Relaxed surfaces of CaNi7O12 (Im-3)

Miller indices refer to the conventional cell with roughly a = 7.2 Å. A slab's termination, or an adsorbate's site, needn't be the most stable one. Unless it was free, the lattice is the bulk crystal's, which may come from another functional.

A (110) slab with H added as an adsorbate (2 Ca, 1 H, 14 Ni and 24 O atoms, net moment 7.2 μB), relaxed in RPBE with the first 20 atoms held:
41
Lattice="6.2939 0 0 -2.098 5.9339 0 0 0 24.5933" pbc="T T F"
O 0.064 2.778 6.378
O 1.599 4.947 6.378
O 2.807 2.466 6.911
O 5.769 0.371 7.069
Ni 4.28 1.424 7.242
Ni 1.094 1.548 7.238
Ni 0.088 4.388 7.204
Ni 3.101 4.387 7.238
O 2.049 0.112 8.102
O 4.774 3.965 8.102
O 0.576 2.351 8.951
O 2.171 4.607 8.951
O 4.247 1.447 9.089
Ca 0 0 9.793
Ni 3.147 0 9.793
Ni -1.049 2.967 9.793
Ni 2.098 2.967 9.793
O -0.051 4.487 10.498
O 2.047 1.334 10.694
O 3.621 3.56 10.694
O -0.575 1.829 11.31
O 1.974 5.78 11.518
Ni 4.177 1.532 12.274
O -1.493 5.578 12.268
Ni 1.055 1.512 12.39
Ni 0.03 4.483 12.384
Ni 3.181 4.471 12.356
O 1.531 3.373 12.53
O 4.36 3.151 13.146
O 2.699 1.184 13.34
O 0.251 1.624 14.246
O 2.802 5.212 14.185
O 0.112 4.51 14.288
Ni 3.336 0.078 14.844
Ni -1.009 2.887 14.871
Ca 2.327 2.925 14.893
Ni -1.903 5.788 15.01
O 4.2 1.535 15.619
O 4.335 4.137 15.861
O 1.733 0.525 16.005
H -0.289 5.894 16.795

A (110) slab with H added as an adsorbate (2 Ca, 1 H, 14 Ni and 24 O atoms, net moment 7.1 μB), relaxed in RPBE with the first 20 atoms held:
41
Lattice="6.2939 0 0 -2.098 5.9339 0 0 0 24.5933" pbc="T T F"
O 1.769 0.471 6.256
O 4.341 4.109 6.256
O 4.145 1.519 6.46
Ni -1.843 5.754 7.059
Ni 3.259 0.028 7.222
Ca 2.284 2.836 7.189
Ni 5.256 2.852 7.222
O 0.096 4.383 7.834
O 0.214 1.595 7.873
O 2.763 5.201 7.873
O 2.679 0.992 8.83
O 4.154 3.078 8.83
Ni 1.049 1.483 9.731
Ni 4.196 1.483 9.731
O 1.523 3.374 9.668
Ni 0 4.45 9.731
Ni 3.147 4.45 9.731
O -1.523 5.527 9.793
O -0.575 1.968 10.694
O 2.149 5.82 10.694
O 2.182 1.387 11.358
O 3.613 3.673 11.458
O -0.089 4.535 11.596
Ca 6.27 0.001 12.203
Ni 3.156 0.001 12.349
Ni -1.037 2.985 12.296
Ni 2.086 2.988 12.253
O 4.371 1.413 13.051
O 0.6 2.246 13.073
O 2.005 4.527 13.257
O 4.792 4.181 13.825
O 2.295 0.192 14.219
Ni 1.046 1.49 14.805
Ni 4.42 1.506 14.917
Ni 0.006 4.367 14.865
Ni 3.194 4.362 14.862
O 5.788 0.282 15.111
O 2.949 2.556 15.215
O -0.212 2.678 15.565
O 1.575 4.676 15.962
H 1.578 3.942 16.605

A (110) slab with O added as an adsorbate (2 Ca, 14 Ni and 25 O atoms, net moment 6.5 μB), relaxed in RPBE with the first 20 atoms held:
41
Lattice="6.2939 0 0 -2.098 5.9339 0 0 0 24.5933" pbc="T T F"
O 0.064 2.778 6.378
O 1.599 4.947 6.378
O 2.807 2.466 6.911
O 5.769 0.371 7.069
Ni 4.28 1.424 7.242
Ni 1.094 1.548 7.238
Ni 0.088 4.388 7.204
Ni 3.101 4.387 7.238
O 2.049 0.112 8.102
O 4.774 3.965 8.102
O 0.576 2.351 8.951
O 2.171 4.607 8.951
O 4.247 1.447 9.089
Ca 0 0 9.793
Ni 3.147 0 9.793
Ni -1.049 2.967 9.793
Ni 2.098 2.967 9.793
O -0.051 4.487 10.498
O 2.047 1.334 10.694
O 3.621 3.56 10.694
O -0.559 1.844 11.312
O 1.992 5.775 11.518
O -1.519 5.582 12.212
Ni 4.201 1.517 12.276
Ni 1.078 1.508 12.4
Ni -0.01 4.491 12.356
Ni 3.171 4.457 12.393
O 1.509 3.388 12.581
O 4.351 3.112 13.173
O 2.755 1.171 13.358
O 0.322 1.642 14.213
O -0.087 4.598 14.243
O 2.798 5.132 14.204
Ni 3.271 0.002 14.861
Ni -0.941 2.915 14.871
Ca 2.289 2.897 14.888
Ni -1.792 5.767 15.112
O 4.477 1.343 15.73
O 1.887 0.498 15.922
O 4.396 4.048 15.899
O 5.453 0.638 16.38

A (110) slab with O added as an adsorbate (2 Ca, 14 Ni and 25 O atoms, net moment 8.2 μB), relaxed in RPBE with the first 20 atoms held:
41
Lattice="6.2939 0 0 -2.098 5.9339 0 0 0 24.5933" pbc="T T F"
O 1.769 0.471 6.256
O 4.341 4.109 6.256
O 4.145 1.519 6.46
Ni -1.843 5.754 7.059
Ni 3.259 0.028 7.222
Ca 2.284 2.836 7.189
Ni 5.256 2.852 7.222
O 0.096 4.383 7.834
O 0.214 1.595 7.873
O 2.763 5.201 7.873
O 2.679 0.992 8.83
O 4.154 3.078 8.83
Ni 1.049 1.483 9.731
Ni 4.196 1.483 9.731
O 1.523 3.374 9.668
Ni 0 4.45 9.731
Ni 3.147 4.45 9.731
O -1.523 5.527 9.793
O -0.575 1.968 10.694
O 2.149 5.82 10.694
O 2.218 1.413 11.313
O 3.614 3.707 11.49
O -0.089 4.546 11.59
Ni 3.159 0.004 12.311
Ni -1.025 2.974 12.296
Ni 2.087 2.981 12.255
Ca 4.182 5.927 12.276
O 4.371 1.444 13.033
O 0.602 2.225 13.039
O 1.948 4.491 13.317
O -1.423 4.077 13.837
O 2.271 0.197 14.112
Ni 1.115 1.555 14.802
Ni 0.148 4.394 14.837
O 5.826 0.252 14.893
Ni 4.218 1.252 14.899
Ni 3.27 4.325 14.862
O 2.851 2.501 15.161
O 0.077 2.777 15.614
O 1.69 4.859 16.022
O 3.787 0.226 16.44

A (110) slab (2 Ca, 14 Ni and 24 O atoms, net moment 8.1 μB), relaxed in RPBE with the first 20 atoms held:
40
Lattice="6.2939 0 0 -2.098 5.9339 0 0 0 24.5933" pbc="T T F"
O 1.769 0.471 6.256
O 4.341 4.109 6.256
O 4.145 1.519 6.46
Ni -1.843 5.754 7.059
Ni 3.259 0.028 7.222
Ca 2.284 2.836 7.189
Ni 5.256 2.852 7.222
O 0.096 4.383 7.834
O 0.214 1.595 7.873
O 2.763 5.201 7.873
O 2.679 0.992 8.83
O 4.154 3.078 8.83
Ni 1.049 1.483 9.731
Ni 4.196 1.483 9.731
O 1.523 3.374 9.668
Ni 0 4.45 9.731
Ni 3.147 4.45 9.731
O -1.523 5.527 9.793
O -0.575 1.968 10.694
O 2.149 5.82 10.694
O 2.16 1.373 11.363
O 3.627 3.633 11.432
O -0.101 4.542 11.6
Ni 2.093 2.982 12.236
Ca 4.165 5.91 12.246
Ni 3.147 0.001 12.333
Ni -1.03 2.988 12.31
O 4.369 1.415 13.043
O 0.604 2.286 13.09
O 2.087 4.564 13.168
O 4.785 4.126 13.892
O 2.268 0.173 14.156
Ni 1.056 1.486 14.823
Ni 4.376 1.483 14.9
Ni 0.063 4.339 14.884
Ni 3.098 4.349 14.864
O 5.769 0.29 15.084
O 2.871 2.499 15.179
O -0.185 2.65 15.59
O 1.566 4.685 15.8

A (110) slab with N added as an adsorbate (2 Ca, 1 N, 14 Ni and 24 O atoms, net moment 3.9 μB), relaxed in RPBE with the first 20 atoms held:
41
Lattice="6.2939 0 0 -2.098 5.9339 0 0 0 24.5933" pbc="T T F"
O 1.769 0.471 6.256
O 4.341 4.109 6.256
O 4.145 1.519 6.46
Ni -1.843 5.754 7.059
Ni 3.259 0.028 7.222
Ca 2.284 2.836 7.189
Ni 5.256 2.852 7.222
O 0.096 4.383 7.834
O 0.214 1.595 7.873
O 2.763 5.201 7.873
O 2.679 0.992 8.83
O 4.154 3.078 8.83
Ni 1.049 1.483 9.731
Ni 4.196 1.483 9.731
O 1.523 3.374 9.668
Ni 0 4.45 9.731
Ni 3.147 4.45 9.731
O -1.523 5.527 9.793
O -0.575 1.968 10.694
O 2.149 5.82 10.694
O 1.931 1.383 11.478
O 3.535 3.653 11.478
O -0.051 4.486 11.604
Ni 3.178 0.074 12.274
Ni 5.185 2.913 12.274
Ni 2.056 2.997 12.35
Ca -2.031 5.887 12.26
O 4.459 1.297 13.038
O 0.612 2.483 13.467
O 2.059 4.529 13.467
O 2.049 0.123 13.862
O 4.762 3.961 13.862
Ni 0.264 4.264 14.059
Ni 4.49 1.275 14.853
Ni 1.355 1.385 15.055
Ni 3.342 4.195 15.055
O 5.915 0.268 15.24
O 3.067 2.282 15.271
N 0.691 3.962 15.983
O 0.521 2.707 16.253
O 1.817 4.54 16.253

A (110) slab with N added as an adsorbate (2 Ca, 1 N, 14 Ni and 24 O atoms, net moment 7 μB), relaxed in RPBE with the first 20 atoms held:
41
Lattice="6.2939 0 0 -2.098 5.9339 0 0 0 24.5933" pbc="T T F"
O 1.769 0.471 6.256
O 4.341 4.109 6.256
O 4.145 1.519 6.46
Ni -1.843 5.754 7.059
Ni 3.259 0.028 7.222
Ca 2.284 2.836 7.189
Ni 5.256 2.852 7.222
O 0.096 4.383 7.834
O 0.214 1.595 7.873
O 2.763 5.201 7.873
O 2.679 0.992 8.83
O 4.154 3.078 8.83
Ni 1.049 1.483 9.731
Ni 4.196 1.483 9.731
O 1.523 3.374 9.668
Ni 0 4.45 9.731
Ni 3.147 4.45 9.731
O -1.523 5.527 9.793
O -0.575 1.968 10.694
O 2.149 5.82 10.694
O 2.13 1.343 11.375
O 3.64 3.478 11.375
O -0.106 4.525 11.612
Ni 2.085 2.976 12.179
Ca -2.077 5.919 12.226
Ni 3.153 0.023 12.361
Ni 5.225 2.954 12.361
O 0.574 2.311 13.054
O 2.208 4.623 13.054
O 4.427 1.32 13.217
O 1.916 0.206 13.92
O 4.64 4.059 13.92
Ni 1.315 1.865 14.708
Ni 2.876 4.072 14.708
Ni -0.066 4.497 14.823
Ni 4.411 1.331 15.195
O -0.006 2.787 15.548
O 1.566 5.01 15.548
O 2.88 2.414 15.571
N 4.76 1.085 16.987
O 5.678 0.435 17.286

A (110) slab with N added as an adsorbate (2 Ca, 1 N, 14 Ni and 24 O atoms, net moment 5 μB), relaxed in RPBE with the first 20 atoms held:
41
Lattice="6.2939 0 0 -2.098 5.9339 0 0 0 24.5933" pbc="T T F"
O 0.064 2.778 6.378
O 1.599 4.947 6.378
O 2.807 2.466 6.911
O 5.769 0.371 7.069
Ni 4.28 1.424 7.242
Ni 1.094 1.548 7.238
Ni 0.088 4.388 7.204
Ni 3.101 4.387 7.238
O 2.049 0.112 8.102
O 4.774 3.965 8.102
O 0.576 2.351 8.951
O 2.171 4.607 8.951
O 4.247 1.447 9.089
Ca 0 0 9.793
Ni 3.147 0 9.793
Ni -1.049 2.967 9.793
Ni 2.098 2.967 9.793
O -0.051 4.487 10.498
O 2.047 1.334 10.694
O 3.621 3.56 10.694
O 2.282 5.876 11.309
O -0.62 2.163 11.578
Ni 1.049 1.444 12.279
Ni 4.098 1.477 12.307
Ni -0.082 4.391 12.43
Ni 3.063 4.419 12.389
O -1.616 5.485 12.43
O 1.469 3.34 12.573
O 2.606 0.715 13.118
O 3.897 2.996 13.368
O 2.552 5.214 14.316
O -0.025 4.216 14.391
O -0.011 1.518 14.495
Ni 2.976 0 14.924
Ca 2.096 3.041 15.026
Ni 4.945 2.888 15.057
Ni 4.143 5.635 15.264
O 3.723 1.531 15.701
N -0.115 1.59 15.798
O 1.578 0.227 16.034
O 4.003 4.051 16.105

A (110) slab with N added as an adsorbate (2 Ca, 1 N, 14 Ni and 24 O atoms, net moment 7.2 μB), relaxed in RPBE with the first 20 atoms held:
41
Lattice="6.2939 0 0 -2.098 5.9339 0 0 0 24.5933" pbc="T T F"
O 1.769 0.471 6.256
O 4.341 4.109 6.256
O 4.145 1.519 6.46
Ni -1.843 5.754 7.059
Ni 3.259 0.028 7.222
Ca 2.284 2.836 7.189
Ni 5.256 2.852 7.222
O 0.096 4.383 7.834
O 0.214 1.595 7.873
O 2.763 5.201 7.873
O 2.679 0.992 8.83
O 4.154 3.078 8.83
Ni 1.049 1.483 9.731
Ni 4.196 1.483 9.731
O 1.523 3.374 9.668
Ni 0 4.45 9.731
Ni 3.147 4.45 9.731
O -1.523 5.527 9.793
O -0.575 1.968 10.694
O 2.149 5.82 10.694
O 2.206 1.419 11.338
O 3.58 3.722 11.527
O -0.062 4.529 11.598
Ca 0.025 0.032 12.199
Ni 3.179 0.057 12.347
Ni 2.048 2.981 12.27
Ni 5.242 2.956 12.283
O 0.576 2.209 13.047
O 4.411 1.377 13.073
O 1.875 4.482 13.449
O -1.424 4.049 13.844
O 2.291 0.238 14.14
Ni 0.163 4.41 14.648
Ni 3.263 4.36 14.723
Ni 1.193 1.629 14.805
O 5.828 0.234 15.03
Ni 4.328 1.384 15.048
O 2.862 2.605 15.163
O 0.291 2.954 15.617
N 4.379 1.313 16.852
O 4.582 0.429 17.584

A (110) slab (2 Ca, 14 Ni and 24 O atoms, net moment 8 μB), relaxed in RPBE with the first 20 atoms held:
40
Lattice="6.2939 0 0 -2.098 5.9339 0 0 0 24.5933" pbc="T T F"
O 0.064 2.778 6.378
O 1.599 4.947 6.378
O 2.807 2.466 6.911
O 5.769 0.371 7.069
Ni 4.28 1.424 7.242
Ni 1.094 1.548 7.238
Ni 0.088 4.388 7.204
Ni 3.101 4.387 7.238
O 2.049 0.112 8.102
O 4.774 3.965 8.102
O 0.576 2.351 8.951
O 2.171 4.607 8.951
O 4.247 1.447 9.089
Ca 0 0 9.793
Ni 3.147 0 9.793
Ni -1.049 2.967 9.793
Ni 2.098 2.967 9.793
O -0.051 4.487 10.498
O 2.047 1.334 10.694
O 3.621 3.56 10.694
O 2.34 5.842 11.297
O -0.587 2.123 11.533
O 1.56 3.354 12.211
Ni 4.156 1.435 12.269
Ni 1.053 1.416 12.385
Ni 0.047 4.364 12.387
Ni 3.143 4.385 12.386
O -1.522 5.383 12.571
O 2.69 0.676 13.087
O 3.913 2.92 13.331
O 0.2 1.543 14.183
O 2.721 5.139 14.201
O 0.279 4.13 14.287
Ni 5.237 2.801 14.809
Ni 1.125 5.872 14.836
Ni -1.903 5.713 14.943
Ca 2.267 2.782 15.056
O 4.121 1.439 15.592
O 1.73 0.394 15.748
O 4.342 4.064 15.765

A (110) slab with O2H added as an adsorbate (2 Ca, 1 H, 14 Ni and 26 O atoms, net moment 7.2 μB), relaxed in RPBE with the first 20 atoms held:
43
Lattice="6.2939 0 0 -2.098 5.9339 0 0 0 24.5933" pbc="T T F"
O 0.064 2.778 6.378
O 1.599 4.947 6.378
O 2.807 2.466 6.911
O 5.769 0.371 7.069
Ni 4.28 1.424 7.242
Ni 1.094 1.548 7.238
Ni 0.088 4.388 7.204
Ni 3.101 4.387 7.238
O 2.049 0.112 8.102
O 4.774 3.965 8.102
O 0.576 2.351 8.951
O 2.171 4.607 8.951
O 4.247 1.447 9.089
Ca 0 0 9.793
Ni 3.147 0 9.793
Ni -1.049 2.967 9.793
Ni 2.098 2.967 9.793
O -0.051 4.487 10.498
O 2.047 1.334 10.694
O 3.621 3.56 10.694
O -0.569 1.831 11.293
O 1.966 5.785 11.551
O -1.51 5.597 12.222
Ni 4.204 1.551 12.299
Ni 1.06 1.528 12.368
Ni 0.003 4.495 12.367
Ni 3.162 4.486 12.403
O 1.508 3.39 12.543
O 4.42 3.176 13.163
O 2.702 1.258 13.329
O 0.157 1.592 14.115
O 0.045 4.584 14.234
O 2.749 5.242 14.195
Ni 3.262 0.148 14.825
Ni -0.976 2.949 14.93
Ca 2.23 2.921 15.036
Ni -1.851 5.815 14.978
O 4.159 1.589 15.627
O 1.751 0.551 15.848
O 4.268 4.21 15.789
O 0.247 3.034 16.47
H 0.855 1.351 17.072
O 0.202 2.032 17.433

A (110) slab (2 Ca, 14 Ni and 24 O atoms, net moment 8.1 μB), relaxed in RPBE with the first 20 atoms held:
40
Lattice="6.2939 0 0 -2.098 5.9339 0 0 0 24.5933" pbc="T T F"
O 0.064 2.778 6.378
O 1.599 4.947 6.378
O 2.807 2.466 6.911
O 5.769 0.371 7.069
Ni 4.28 1.424 7.242
Ni 1.094 1.548 7.238
Ni 0.088 4.388 7.204
Ni 3.101 4.387 7.238
O 2.049 0.112 8.102
O 4.774 3.965 8.102
O 0.576 2.351 8.951
O 2.171 4.607 8.951
O 4.247 1.447 9.089
Ca 0 0 9.793
Ni 3.147 0 9.793
Ni -1.049 2.967 9.793
Ni 2.098 2.967 9.793
O -0.051 4.487 10.498
O 2.047 1.334 10.694
O 3.621 3.56 10.694
O -0.57 1.831 11.302
O 1.976 5.783 11.531
Ni 4.179 1.544 12.268
O -1.505 5.59 12.255
Ni 1.056 1.521 12.384
Ni 0.013 4.485 12.375
Ni 3.167 4.484 12.389
O 1.52 3.383 12.533
O 4.372 3.171 13.119
O 2.7 1.214 13.321
O 0.224 1.633 14.236
O 2.788 5.219 14.227
O 0.08 4.508 14.263
Ni 3.277 0.096 14.843
Ni 5.258 2.886 14.858
Ca 2.267 2.881 14.981
Ni -1.815 5.787 15.038
O 4.16 1.57 15.622
O 4.351 4.135 15.833
O 1.796 0.524 15.853

A (110) slab with H2O added as an adsorbate (2 Ca, 2 H, 14 Ni and 25 O atoms, net moment 12.5 μB), relaxed in r2SCAN with the first 20 atoms held:
43
Lattice="6.1619 0 0 -2.054 5.8095 0 0 0 24.4111" pbc="T T F"
O -0.054 2.706 6.418
O 1.539 4.958 6.418
O 2.695 2.452 6.94
O 5.692 0.332 7.118
Ni 4.199 1.388 7.174
Ni 1.051 1.509 7.223
Ni 3.035 4.316 7.223
Ni 0.066 4.31 7.26
O 1.984 0.139 8.137
O 4.638 3.893 8.137
O 0.554 2.351 8.859
O 2.076 4.503 8.859
O 4.145 1.426 9.049
Ca 0 0 9.721
Ni 3.081 0 9.721
Ni -1.027 2.905 9.721
Ni 2.054 2.905 9.721
O -0.037 4.383 10.392
O 2.017 1.294 10.62
O 3.56 3.477 10.62
O 2.271 5.676 11.201
O -0.583 2.085 11.374
O 1.508 3.263 12.091
Ni 0.989 1.365 12.236
Ni 4.087 1.369 12.197
Ni -0.008 4.237 12.244
Ni 3.029 4.256 12.261
O -1.564 5.222 12.428
O 2.59 0.599 12.947
O 3.786 2.844 13.234
O -0.208 1.396 13.766
O 2.499 4.935 13.977
O 0.129 4.017 14.095
Ni 0.927 5.721 14.618
Ni 5.006 2.716 14.673
Ni 4.086 5.581 14.654
Ca 2.069 2.738 14.959
O 1.49 0.451 15.448
O 3.905 1.338 15.412
O 4.11 4.004 15.633
O 0.039 2.874 16.526
H -0.702 3.553 16.578
H -0.239 2.112 17.048

A (110) slab with H2O added as an adsorbate (2 Ca, 2 H, 14 Ni and 25 O atoms, net moment 12.6 μB), relaxed in r2SCAN with the first 20 atoms held:
43
Lattice="6.1619 0 0 -2.054 5.8095 0 0 0 24.4111" pbc="T T F"
O -0.054 2.706 6.418
O 1.539 4.958 6.418
O 2.695 2.452 6.94
O 5.692 0.332 7.118
Ni 4.199 1.388 7.174
Ni 1.051 1.509 7.223
Ni 3.035 4.316 7.223
Ni 0.066 4.31 7.26
O 1.984 0.139 8.137
O 4.638 3.893 8.137
O 0.554 2.351 8.859
O 2.076 4.503 8.859
O 4.145 1.426 9.049
Ca 0 0 9.721
Ni 3.081 0 9.721
Ni -1.027 2.905 9.721
Ni 2.054 2.905 9.721
O -0.037 4.383 10.392
O 2.017 1.294 10.62
O 3.56 3.477 10.62
O 2.305 5.666 11.223
O -0.595 2.096 11.356
O 1.508 3.259 12.045
Ni 4.112 1.353 12.221
Ni -0.006 4.209 12.239
Ni 3.028 4.244 12.245
Ni 0.995 1.358 12.256
O -1.555 5.198 12.462
O 2.635 0.557 13.003
O 3.729 2.835 13.207
O -0.297 1.386 13.724
O 2.505 4.903 13.958
O 0.152 3.955 14.098
Ni 4.08 5.585 14.61
Ni 0.939 5.677 14.626
Ni 4.985 2.728 14.658
Ca 2.14 2.802 15.005
O 1.458 0.508 15.392
O 3.911 1.346 15.426
O 4.166 4.022 15.61
O 1.153 4.77 16.484
H 0.212 5.053 16.595
H 1.685 5.503 16.842

A (110) slab with NH3 added as an adsorbate (2 Ca, 3 H, 1 N, 14 Ni and 24 O atoms, net moment 12.5 μB), relaxed in r2SCAN with the first 20 atoms held:
44
Lattice="6.1619 0 0 -2.054 5.8095 0 0 0 24.4111" pbc="T T F"
O 1.631 0.551 6.293
O 4.132 4.088 6.293
O 4.047 1.496 6.497
Ni -1.937 5.726 7.13
Ni 3.085 0.06 7.22
Ca 2.172 2.821 7.156
Ni 5.08 2.881 7.22
O 0.098 4.288 7.782
O 0.107 1.605 7.974
O 2.631 5.174 7.974
O 2.599 0.96 8.79
O 4.069 3.04 8.79
O 1.506 3.292 9.629
Ni 1.027 1.452 9.675
Ni 4.108 1.452 9.675
Ni 0 4.357 9.675
Ni 3.081 4.357 9.675
O -1.506 5.422 9.721
O -0.548 1.945 10.62
O 2.091 5.678 10.62
O 3.514 3.391 11.201
O 1.877 1.262 11.382
O -0.011 4.376 11.524
Ca 6.138 0.008 12.208
Ni 2.045 2.917 12.193
Ni 5.112 2.914 12.17
Ni 0.993 5.796 12.228
O 4.01 1.454 12.881
O 2.193 4.568 12.99
O 0.62 2.477 13.306
O -0.125 5.806 13.759
O 4.522 3.729 13.903
Ni 4.578 1.893 14.569
O 5.587 0.35 14.74
Ni -0.011 4.176 14.681
Ni 2.903 4.31 14.737
Ni 1.114 1.449 14.839
O 2.742 2.494 15.11
O 1.418 4.686 15.633
O -0.235 2.627 15.686
H 2.442 0.145 16.446
N 1.576 0.701 16.545
H 0.812 0.148 16.919
H 1.73 1.521 17.122

A (110) slab with NH3 added as an adsorbate (2 Ca, 3 H, 1 N, 14 Ni and 24 O atoms, net moment 12.6 μB), relaxed in r2SCAN with the first 20 atoms held:
44
Lattice="6.1619 0 0 -2.054 5.8095 0 0 0 24.4111" pbc="T T F"
O -0.054 2.706 6.418
O 1.539 4.958 6.418
O 2.695 2.452 6.94
O 5.692 0.332 7.118
Ni 4.199 1.388 7.174
Ni 1.051 1.509 7.223
Ni 3.035 4.316 7.223
Ni 0.066 4.31 7.26
O 1.984 0.139 8.137
O 4.638 3.893 8.137
O 0.554 2.351 8.859
O 2.076 4.503 8.859
O 4.145 1.426 9.049
Ca 0 0 9.721
Ni 3.081 0 9.721
Ni -1.027 2.905 9.721
Ni 2.054 2.905 9.721
O -0.037 4.383 10.392
O 2.017 1.294 10.62
O 3.56 3.477 10.62
O -0.473 1.775 11.227
O 1.965 5.677 11.334
O 1.539 3.305 12.148
Ni 1.092 1.524 12.237
Ni 4.199 1.476 12.217
Ni 3.161 4.435 12.237
Ni 0.102 4.4 12.264
O -1.351 5.528 12.434
O 4.415 3.123 13.066
O 2.664 1.249 13.162
O 2.673 5.573 13.767
O 0.293 1.787 13.965
O 0.361 4.354 14.143
Ni 0.182 0.082 14.638
Ca 2.276 2.981 14.627
Ni 3.156 0.212 14.688
Ni -0.936 3.014 14.712
O 4.046 1.679 15.431
O 4.088 4.263 15.428
O 1.666 0.585 15.641
N -0.126 2.888 16.499
H 0.607 2.175 16.588
H 0.128 3.81 16.842
H 5.207 2.557 16.986

A (110) slab (2 Ca, 14 Ni and 24 O atoms, net moment 13.8 μB), relaxed in r2SCAN with the first 20 atoms held:
40
Lattice="6.1619 0 0 -2.054 5.8095 0 0 0 24.4111" pbc="T T F"
O 1.631 0.551 6.293
O 4.132 4.088 6.293
O 4.047 1.496 6.497
Ni -1.937 5.726 7.13
Ni 3.085 0.06 7.22
Ca 2.172 2.821 7.156
Ni 5.08 2.881 7.22
O 0.098 4.288 7.782
O 0.107 1.605 7.974
O 2.631 5.174 7.974
O 2.599 0.96 8.79
O 4.069 3.04 8.79
O 1.506 3.292 9.629
Ni 1.027 1.452 9.675
Ni 4.108 1.452 9.675
Ni 0 4.357 9.675
Ni 3.081 4.357 9.675
O -1.506 5.422 9.721
O -0.548 1.945 10.62
O 2.091 5.678 10.62
O 3.532 3.369 11.217
O 1.891 1.266 11.397
O -0.043 4.4 11.519
Ca 6.137 0.003 12.179
Ni 2.029 2.938 12.168
Ni 5.112 2.91 12.178
Ni 1.003 5.799 12.233
O 4.13 1.379 12.892
O 2.208 4.562 12.98
O 0.578 2.545 13.225
O -0.139 5.786 13.775
O 4.526 3.677 13.968
Ni 4.623 1.831 14.599
Ni 0.008 4.151 14.711
O 5.629 0.292 14.826
Ni 1.103 1.393 14.769
Ni 2.916 4.246 14.751
O 2.705 2.387 15.074
O 1.434 4.655 15.577
O -0.138 2.556 15.662
